Relaxed structures from a DFT study of Nb on Ru's site at the prismatic ⟨a⟩ edge dislocation in Ru (P63/mmc)

They can include metastable forms and reference structures, such as a clean host or a free molecule. Learned potentials proposed many of the starting structures, and made any amorphous part.

The defect in the dipole's cell (NbRu647), relaxed in PBEsol with the first 418 atoms held:
648
Lattice="36.5623 0 0 1.2785 27.9945 0 0 0 8.4954" pbc="T T T"
Ru 16.396 1.511 0.001
Ru 13.59 1.647 0.001
Ru 35.95 1.571 0.001
Ru 2.203 1.706 0.001
Ru 5.069 1.844 0.001
Ru 10.767 1.772 0.001
Ru 7.897 1.909 0.001
Ru 20.654 3.629 0.001
Ru 17.89 3.741 0.001
Ru 31.65 3.666 0.001
Ru 34.426 3.784 0.001
Ru 0.657 3.914 0.001
Ru 15.121 3.865 0.001
Ru 12.313 3.998 0.001
Ru 3.474 4.056 0.001
Ru 9.509 4.143 0.001
Ru 6.395 4.243 0.001
Ru 22.066 5.915 0.001
Ru 24.777 5.869 0.001
Ru 27.488 5.876 0.001
Ru 30.207 5.932 0.001
Ru 19.352 6 0.001
Ru 32.933 6.026 0.001
Ru 16.627 6.112 0.001
Ru 35.669 6.143 0.001
Ru 13.882 6.231 0.001
Ru 1.887 6.271 0.001
Ru 4.671 6.44 0
Ru 8.126 6.424 0.002
Ru 11.076 6.373 0.001
Ru 23.445 8.224 0.001
Ru 26.122 8.202 0.002
Ru 28.802 8.229 0.001
Ru 20.774 8.295 0.001
Ru 31.477 8.304 0.001
Ru 18.115 8.397 0.001
Ru 34.137 8.417 0.001
Ru 15.479 8.521 0.001
Ru 36.764 8.554 0.001
Ru 2.775 8.739 0.001
Ru 12.884 8.674 0.001
Ru 5.314 8.927 0
Ru 10.343 8.872 0.001
Ru 7.816 8.973 0
Ru 24.787 10.545 0.002
Ru 27.44 10.544 0.001
Ru 22.142 10.601 0.001
Ru 30.089 10.6 0.002
Ru 19.509 10.702 0.001
Ru 32.725 10.705 0.001
Ru 16.89 10.828 0.001
Ru 35.343 10.842 0.001
Ru 1.378 11.002 0.001
Ru 14.286 10.968 0.001
Ru 11.699 11.111 0
Ru 3.963 11.15 0
Ru 9.12 11.232 0
Ru 6.54 11.268 0
Ru 20.863 13.015 0.002
Ru 18.256 13.143 0.001
Ru 33.964 13.14 0.001
Ru 15.657 13.281 0.001
Ru 36.562 13.297 0.001
Ru 2.6 13.446 0.001
Ru 13.059 13.422 0.001
Ru 10.453 13.534 0
Ru 5.211 13.555 0
Ru 7.834 13.588 0
Ru 17.01 15.596 0.001
Ru 1.245 15.732 0.001
Ru 14.404 15.726 0.001
Ru 3.868 15.844 0.001
Ru 11.784 15.834 0.001
Ru 6.508 15.903 0
Ru 9.151 15.898 0
Ru 15.769 18.034 0.001
Ru 2.503 18.141 0.001
Ru 13.133 18.141 0.001
Ru 5.159 18.216 0.001
Ru 7.822 18.243 0
Ru 10.483 18.217 0.001
Ru 14.523 20.439 0.001
Ru 3.776 20.514 0.001
Ru 11.845 20.524 0.001
Ru 6.469 20.566 0.001
Ru 9.158 20.57 0.001
Ru 15.982 22.708 0.001
Ru 2.343 22.786 0.001
Ru 13.249 22.813 0.001
Ru 5.077 22.868 0.001
Ru 7.804 22.904 0.001
Ru 10.526 22.884 0.001
Ru 3.651 25.136 0.001
Ru 14.694 25.067 0.001
Ru 6.417 25.216 0.001
Ru 9.171 25.229 0.001
Ru 11.925 25.176 0.001
Ru 16.175 27.292 0.001
Ru 2.173 27.36 0.001
Ru 13.38 27.418 0.001
Ru 4.981 27.483 0.001
Ru 10.567 27.534 0.001
Ru 7.786 27.562 0.001
Ru 17.763 0.703 2.125
Ru 14.957 0.839 2.125
Ru 0.827 0.902 2.125
Ru 3.659 1.037 2.125
Ru 12.157 0.965 2.125
Ru 6.496 1.134 2.125
Ru 9.307 1.102 2.125
Ru 19.245 2.928 2.125
Ru 16.472 3.05 2.125
Ru 33.07 2.978 2.125
Ru 35.86 3.106 2.125
Ru 2.108 3.243 2.125
Ru 13.678 3.187 2.125
Ru 10.872 3.315 2.124
Ru 4.968 3.399 2.125
Ru 7.934 3.515 2.124
Ru 23.413 5.112 2.125
Ru 26.134 5.093 2.125
Ru 28.861 5.13 2.125
Ru 20.689 5.183 2.125
Ru 31.595 5.213 2.125
Ru 17.957 5.288 2.125
Ru 34.339 5.323 2.125
Ru 0.541 5.446 2.125
Ru 15.217 5.404 2.125
Ru 12.43 5.527 2.125
Ru 3.346 5.568 2.125
Ru 6.318 5.638 2.125
Ru 9.603 5.611 2.124
Ru 24.779 7.427 2.125
Ru 27.469 7.432 2.125
Ru 22.092 7.472 2.125
Ru 30.161 7.484 2.125
Ru 19.414 7.556 2.125
Ru 32.845 7.577 2.125
Ru 16.748 7.666 2.125
Ru 35.508 7.695 2.125
Ru 1.57 7.84 2.125
Ru 14.112 7.795 2.125
Ru 4.108 8.04 2.125
Ru 6.596 8.019 2.122
Ru 11.534 7.96 2.124
Ru 9.025 8.075 2.125
Ru 23.453 9.779 2.125
Ru 26.115 9.755 2.125
Ru 28.778 9.782 2.125
Ru 20.803 9.855 2.125
Ru 31.433 9.858 2.125
Ru 18.169 9.961 2.125
Ru 34.069 9.974 2.125
Ru 15.552 10.085 2.125
Ru 36.681 10.11 2.125
Ru 12.957 10.219 2.124
Ru 2.706 10.267 2.124
Ru 5.28 10.43 2.124
Ru 10.38 10.374 2.124
Ru 7.823 10.495 2.124
Ru 22.152 12.162 2.125
Ru 19.533 12.269 2.125
Ru 32.691 12.267 2.125
Ru 16.926 12.399 2.125
Ru 35.298 12.409 2.125
Ru 14.328 12.541 2.125
Ru 1.331 12.571 2.125
Ru 3.927 12.704 2.124
Ru 11.735 12.678 2.124
Ru 6.529 12.803 2.124
Ru 9.135 12.777 2.124
Ru 18.28 14.714 2.125
Ru 15.679 14.852 2.125
Ru 36.534 14.86 2.125
Ru 2.579 14.997 2.124
Ru 13.073 14.981 2.124
Ru 5.198 15.096 2.124
Ru 7.83 15.126 2.124
Ru 10.457 15.081 2.124
Ru 17.046 17.167 2.125
Ru 1.212 17.295 2.125
Ru 14.427 17.294 2.125
Ru 3.847 17.399 2.124
Ru 11.796 17.395 2.124
Ru 6.497 17.454 2.124
Ru 9.149 17.451 2.124
Ru 15.822 19.598 2.125
Ru 2.46 19.695 2.125
Ru 13.163 19.7 2.124
Ru 5.136 19.769 2.124
Ru 7.815 19.795 2.124
Ru 10.493 19.772 2.124
Ru 14.585 21.995 2.125
Ru 3.73 22.066 2.125
Ru 6.45 22.121 2.124
Ru 9.16 22.127 2.124
Ru 11.872 22.081 2.124
Ru 2.289 24.333 2.125
Ru 16.049 24.255 2.125
Ru 5.052 24.422 2.124
Ru 10.537 24.442 2.125
Ru 13.284 24.367 2.125
Ru 7.796 24.463 2.124
Ru 17.544 26.485 2.125
Ru 14.748 26.611 2.125
Ru 3.606 26.682 2.125
Ru 11.949 26.733 2.125
Ru 6.4 26.777 2.125
Ru 9.174 26.795 2.124
Ru 16.396 1.511 4.249
Ru 13.59 1.647 4.249
Ru 35.95 1.571 4.249
Ru 2.203 1.706 4.249
Ru 5.069 1.844 4.248
Ru 10.767 1.772 4.249
Ru 7.897 1.909 4.248
Ru 20.654 3.629 4.249
Ru 17.89 3.741 4.249
Ru 31.65 3.666 4.249
Ru 34.426 3.784 4.249
Ru 0.657 3.914 4.249
Ru 15.121 3.864 4.249
Ru 12.313 3.998 4.249
Ru 3.474 4.056 4.248
Ru 9.509 4.143 4.249
Ru 6.395 4.243 4.249
Ru 22.066 5.915 4.249
Ru 24.777 5.869 4.249
Ru 27.488 5.876 4.249
Ru 30.207 5.932 4.249
Ru 19.352 6 4.249
Ru 32.933 6.026 4.249
Ru 16.627 6.112 4.249
Ru 35.669 6.143 4.249
Ru 13.882 6.231 4.248
Ru 1.887 6.271 4.248
Ru 4.671 6.439 4.248
Ru 8.126 6.424 4.25
Ru 11.076 6.373 4.249
Ru 23.445 8.224 4.249
Ru 26.122 8.202 4.249
Ru 28.802 8.229 4.249
Ru 20.774 8.295 4.249
Ru 31.477 8.304 4.249
Ru 18.115 8.397 4.249
Ru 34.137 8.417 4.249
Ru 15.479 8.521 4.249
Ru 36.764 8.554 4.249
Ru 2.775 8.739 4.248
Ru 12.884 8.674 4.248
Ru 5.314 8.927 4.248
Ru 10.343 8.872 4.249
Ru 7.816 8.973 4.247
Ru 24.787 10.545 4.249
Ru 27.44 10.544 4.249
Ru 22.142 10.601 4.249
Ru 30.089 10.6 4.249
Ru 19.509 10.702 4.249
Ru 32.725 10.705 4.249
Ru 16.89 10.828 4.249
Ru 35.343 10.842 4.249
Ru 1.378 11.002 4.248
Ru 14.286 10.968 4.249
Ru 11.699 11.111 4.248
Ru 3.963 11.15 4.248
Ru 9.12 11.232 4.248
Ru 6.54 11.268 4.248
Ru 20.863 13.015 4.249
Ru 18.256 13.143 4.249
Ru 33.964 13.14 4.249
Ru 15.657 13.281 4.249
Ru 36.562 13.297 4.249
Ru 2.6 13.446 4.248
Ru 13.059 13.422 4.248
Ru 10.453 13.534 4.248
Ru 5.211 13.555 4.248
Ru 7.834 13.588 4.248
Ru 17.01 15.596 4.249
Ru 1.245 15.732 4.248
Ru 14.404 15.726 4.248
Ru 3.868 15.844 4.248
Ru 11.784 15.834 4.248
Ru 6.508 15.903 4.248
Ru 9.151 15.898 4.248
Ru 15.769 18.034 4.249
Ru 2.503 18.141 4.248
Ru 13.133 18.141 4.248
Ru 5.159 18.216 4.248
Ru 7.822 18.243 4.248
Ru 10.483 18.217 4.248
Ru 14.523 20.439 4.248
Ru 3.776 20.514 4.248
Ru 11.845 20.524 4.248
Ru 6.469 20.566 4.248
Ru 9.158 20.57 4.248
Ru 15.982 22.708 4.249
Ru 2.343 22.786 4.249
Ru 13.249 22.813 4.248
Ru 5.077 22.868 4.248
Ru 7.804 22.904 4.248
Ru 10.526 22.884 4.248
Ru 3.651 25.136 4.249
Ru 14.694 25.067 4.249
Ru 6.417 25.216 4.248
Ru 9.171 25.229 4.248
Ru 11.925 25.176 4.248
Ru 16.175 27.292 4.249
Ru 2.173 27.36 4.249
Ru 13.38 27.418 4.249
Ru 4.981 27.483 4.249
Ru 10.567 27.534 4.248
Ru 7.786 27.562 4.248
Ru 17.763 0.703 6.373
Ru 14.957 0.839 6.372
Ru 0.827 0.902 6.372
Ru 3.659 1.037 6.372
Ru 12.157 0.965 6.373
Ru 6.496 1.134 6.372
Ru 9.307 1.102 6.372
Ru 19.245 2.928 6.373
Ru 16.472 3.05 6.373
Ru 33.07 2.978 6.373
Ru 35.86 3.106 6.372
Ru 2.108 3.243 6.372
Ru 13.678 3.187 6.373
Ru 10.872 3.315 6.372
Ru 4.968 3.399 6.372
Ru 7.934 3.515 6.372
Ru 23.413 5.112 6.373
Ru 26.134 5.093 6.373
Ru 28.861 5.13 6.373
Ru 20.689 5.183 6.373
Ru 31.595 5.213 6.373
Ru 17.957 5.288 6.373
Ru 34.339 5.323 6.372
Ru 0.541 5.446 6.372
Ru 15.217 5.404 6.373
Ru 12.43 5.527 6.373
Ru 3.346 5.568 6.373
Ru 6.318 5.638 6.373
Ru 9.602 5.611 6.372
Ru 24.779 7.427 6.373
Ru 27.469 7.432 6.373
Ru 22.092 7.472 6.373
Ru 30.161 7.484 6.373
Ru 19.414 7.556 6.373
Ru 32.845 7.577 6.372
Ru 16.748 7.666 6.373
Ru 35.508 7.695 6.373
Ru 1.57 7.84 6.373
Ru 14.112 7.795 6.372
Ru 4.108 8.04 6.372
Ru 6.596 8.019 6.37
Ru 11.534 7.96 6.372
Ru 9.025 8.075 6.372
Ru 23.453 9.779 6.373
Ru 26.115 9.755 6.373
Ru 28.778 9.782 6.373
Ru 20.803 9.855 6.373
Ru 31.433 9.858 6.373
Ru 18.169 9.961 6.373
Ru 34.069 9.974 6.373
Ru 15.552 10.085 6.372
Ru 36.681 10.11 6.372
Ru 12.957 10.219 6.372
Ru 2.706 10.267 6.372
Ru 5.28 10.43 6.371
Ru 10.38 10.374 6.372
Ru 7.823 10.495 6.371
Ru 22.152 12.162 6.373
Ru 19.533 12.269 6.373
Ru 32.691 12.267 6.373
Ru 16.926 12.399 6.372
Ru 35.298 12.409 6.372
Ru 14.328 12.541 6.372
Ru 1.331 12.571 6.372
Ru 3.927 12.704 6.372
Ru 11.735 12.678 6.372
Ru 6.529 12.803 6.371
Ru 9.135 12.777 6.371
Ru 18.28 14.714 6.372
Ru 15.679 14.852 6.372
Ru 36.534 14.86 6.372
Ru 2.579 14.997 6.372
Ru 13.073 14.981 6.372
Ru 5.198 15.096 6.371
Ru 7.83 15.126 6.372
Ru 10.457 15.081 6.371
Ru 17.046 17.167 6.372
Ru 1.212 17.295 6.372
Ru 14.427 17.294 6.372
Ru 3.847 17.399 6.372
Ru 11.796 17.395 6.372
Ru 6.497 17.454 6.372
Ru 9.149 17.451 6.372
Ru 15.822 19.598 6.372
Ru 2.46 19.695 6.372
Ru 13.163 19.7 6.372
Ru 5.136 19.769 6.372
Ru 7.815 19.795 6.372
Ru 10.493 19.772 6.372
Ru 14.585 21.995 6.372
Ru 3.73 22.066 6.372
Ru 6.45 22.121 6.372
Ru 9.16 22.127 6.372
Ru 11.872 22.081 6.372
Ru 2.289 24.333 6.372
Ru 16.049 24.255 6.372
Ru 5.052 24.422 6.372
Ru 10.537 24.442 6.372
Ru 13.284 24.367 6.372
Ru 7.796 24.463 6.372
Ru 17.544 26.485 6.372
Ru 14.748 26.611 6.372
Ru 3.606 26.682 6.372
Ru 11.949 26.733 6.372
Ru 6.4 26.777 6.372
Ru 9.174 26.795 6.372
Ru 24.766 1.205 0.001
Ru 27.539 1.225 0.001
Ru 21.986 1.264 0.001
Ru 30.337 1.319 0.001
Ru 19.192 1.383 0.001
Ru 33.139 1.44 0.001
Ru 26.142 3.537 0.001
Ru 23.401 3.554 0.001
Ru 28.888 3.577 0.001
Ru 23.478 12.913 0.002
Ru 26.106 12.869 0.002
Ru 28.738 12.902 0.002
Ru 31.358 12.999 0.002
Ru 24.802 15.218 0.002
Ru 27.407 15.193 0.002
Ru 22.201 15.319 0.001
Ru 30.011 15.289 0.002
Ru 32.606 15.428 0.001
Ru 19.608 15.451 0.001
Ru 35.2 15.59 0.001
Ru 26.108 17.5 0.002
Ru 28.665 17.544 0.002
Ru 23.554 17.613 0.002
Ru 31.233 17.73 0.002
Ru 20.977 17.774 0.001
Ru 18.384 17.909 0.001
Ru 33.818 17.887 0.001
Ru 36.43 18.024 0.001
Ru 27.359 19.91 0.003
Ru 22.389 20.021 0.002
Ru 24.91 19.966 0.001
Ru 29.823 19.974 0.001
Ru 19.823 20.197 0.001
Ru 32.369 20.158 0.001
Ru 17.188 20.328 0.001
Ru 34.991 20.303 0.001
Ru 1.092 20.422 0.001
Ru 24.393 22.364 0.002
Nb 27.564 22.368 0
Ru 30.598 22.421 0.001
Ru 21.493 22.468 0.001
Ru 18.725 22.589 0.001
Ru 33.404 22.554 0.001
Ru 36.158 22.675 0.001
Ru 25.919 24.542 0.002
Ru 29.028 24.617 0.001
Ru 23.09 24.663 0.002
Ru 20.251 24.81 0.001
Ru 31.825 24.753 0.001
Ru 17.469 24.944 0.001
Ru 34.65 24.895 0.001
Ru 37.431 25.02 0.001
Ru 24.628 26.917 0.001
Ru 27.441 26.858 0.001
Ru 21.786 27.021 0.001
Ru 30.29 26.979 0.001
Ru 33.115 27.095 0.001
Ru 18.979 27.158 0.001
Ru 35.925 27.23 0.001
Ru 26.152 0.435 2.125
Ru 23.367 0.472 2.128
Ru 28.965 0.528 2.126
Ru 20.559 0.575 2.124
Ru 31.768 0.639 2.125
Ru 34.58 0.771 2.125
Ru 22.012 2.821 2.125
Ru 24.77 2.77 2.126
Ru 27.521 2.785 2.126
Ru 30.291 2.865 2.125
Ru 24.785 12.098 2.125
Ru 27.429 12.094 2.125
Ru 30.068 12.154 2.125
Ru 26.102 14.408 2.126
Ru 28.726 14.442 2.127
Ru 23.483 14.46 2.126
Ru 31.337 14.55 2.126
Ru 20.877 14.572 2.125
Ru 33.937 14.702 2.125
Ru 27.394 16.733 2.126
Ru 24.814 16.759 2.125
Ru 29.976 16.841 2.126
Ru 22.236 16.883 2.126
Ru 19.648 17.024 2.125
Ru 32.559 16.996 2.126
Ru 35.157 17.156 2.125
Ru 26.111 19.029 2.12
Ru 23.591 19.119 2.115
Ru 28.629 19.052 2.123
Ru 21.049 19.317 2.127
Ru 31.161 19.261 2.123
Ru 33.735 19.443 2.126
Ru 18.457 19.473 2.126
Ru 36.362 19.582 2.125
Ru 22.836 21.605 2.112
Ru 32.059 21.722 2.125
Ru 20.057 21.765 2.127
Ru 17.309 21.882 2.124
Ru 34.83 21.855 2.126
Ru 1.005 21.972 2.125
Ru 24.427 23.827 2.121
Ru 30.463 23.931 2.12
Ru 21.627 23.998 2.121
Ru 18.816 24.129 2.126
Ru 33.285 24.087 2.125
Ru 36.076 24.213 2.126
Ru 26.014 26.098 2.132
Ru 23.185 26.218 2.124
Ru 28.901 26.171 2.123
Ru 20.344 26.346 2.124
Ru 31.731 26.293 2.125
Ru 34.558 26.428 2.125
Ru 37.362 26.558 2.125
Ru 29.225 21.555 2.152
Ru 27.56 23.826 2.151
Ru 25.927 21.584 2.313
Ru 24.769 1.203 4.249
Ru 27.538 1.221 4.249
Ru 21.984 1.265 4.249
Ru 30.341 1.323 4.249
Ru 19.191 1.384 4.249
Ru 33.14 1.44 4.249
Ru 26.142 3.537 4.249
Ru 23.4 3.554 4.249
Ru 28.889 3.577 4.249
Ru 23.478 12.913 4.249
Ru 26.105 12.87 4.249
Ru 28.738 12.901 4.249
Ru 31.357 13 4.249
Ru 24.8 15.217 4.249
Ru 27.407 15.195 4.249
Ru 22.2 15.315 4.249
Ru 30.01 15.289 4.249
Ru 32.606 15.427 4.249
Ru 19.608 15.452 4.249
Ru 35.2 15.59 4.249
Ru 26.111 17.502 4.25
Ru 23.555 17.62 4.249
Ru 28.656 17.564 4.25
Ru 31.231 17.732 4.249
Ru 20.978 17.772 4.249
Ru 18.384 17.909 4.249
Ru 33.817 17.888 4.249
Ru 36.43 18.025 4.249
Ru 24.908 19.903 4.249
Ru 29.821 19.949 4.249
Ru 22.404 20.033 4.25
Ru 19.824 20.201 4.249
Ru 32.365 20.157 4.249
Ru 17.188 20.328 4.249
Ru 34.99 20.304 4.249
Ru 1.092 20.422 4.249
Ru 24.286 22.378 4.249
Ru 27.66 22.418 4.248
Ru 30.593 22.431 4.248
Ru 21.506 22.468 4.249
Ru 18.718 22.59 4.249
Ru 33.399 22.554 4.249
Ru 36.16 22.675 4.249
Ru 25.956 24.478 4.249
Ru 29.031 24.623 4.249
Ru 23.074 24.682 4.249
Ru 20.256 24.808 4.249
Ru 31.824 24.753 4.249
Ru 17.467 24.945 4.249
Ru 34.648 24.894 4.249
Ru 37.431 25.021 4.249
Ru 24.622 26.904 4.249
Ru 27.446 26.859 4.249
Ru 21.783 27.027 4.249
Ru 30.298 26.982 4.249
Ru 33.112 27.094 4.249
Ru 18.98 27.157 4.249
Ru 35.926 27.229 4.249
Ru 27.335 19.97 4.252
Ru 25.923 21.583 6.186
Ru 29.225 21.555 6.346
Ru 27.559 23.826 6.345
Ru 26.152 0.435 6.373
Ru 23.367 0.472 6.37
Ru 28.964 0.528 6.372
Ru 20.559 0.575 6.373
Ru 31.768 0.639 6.373
Ru 34.58 0.771 6.372
Ru 22.012 2.821 6.373
Ru 24.77 2.77 6.372
Ru 27.521 2.785 6.372
Ru 30.291 2.865 6.373
Ru 24.786 12.098 6.373
Ru 27.429 12.095 6.373
Ru 30.068 12.154 6.373
Ru 26.102 14.408 6.372
Ru 28.726 14.442 6.372
Ru 23.483 14.46 6.373
Ru 31.337 14.55 6.373
Ru 20.877 14.572 6.373
Ru 33.937 14.702 6.373
Ru 27.394 16.733 6.374
Ru 24.814 16.759 6.373
Ru 29.976 16.841 6.372
Ru 22.236 16.883 6.372
Ru 19.648 17.024 6.373
Ru 32.559 16.996 6.373
Ru 35.157 17.156 6.372
Ru 26.111 19.029 6.379
Ru 23.592 19.12 6.383
Ru 28.629 19.052 6.376
Ru 21.049 19.317 6.371
Ru 31.161 19.261 6.375
Ru 33.735 19.444 6.372
Ru 18.457 19.473 6.372
Ru 36.362 19.582 6.373
Ru 22.837 21.605 6.385
Ru 32.059 21.722 6.373
Ru 20.057 21.764 6.371
Ru 17.309 21.882 6.373
Ru 34.83 21.855 6.372
Ru 1.005 21.972 6.373
Ru 24.428 23.827 6.376
Ru 30.463 23.931 6.379
Ru 21.626 23.998 6.376
Ru 18.817 24.129 6.371
Ru 33.285 24.087 6.373
Ru 36.075 24.213 6.372
Ru 26.014 26.098 6.366
Ru 23.185 26.218 6.374
Ru 28.901 26.171 6.375
Ru 20.344 26.346 6.373
Ru 31.731 26.293 6.372
Ru 34.557 26.428 6.372
Ru 37.362 26.558 6.373
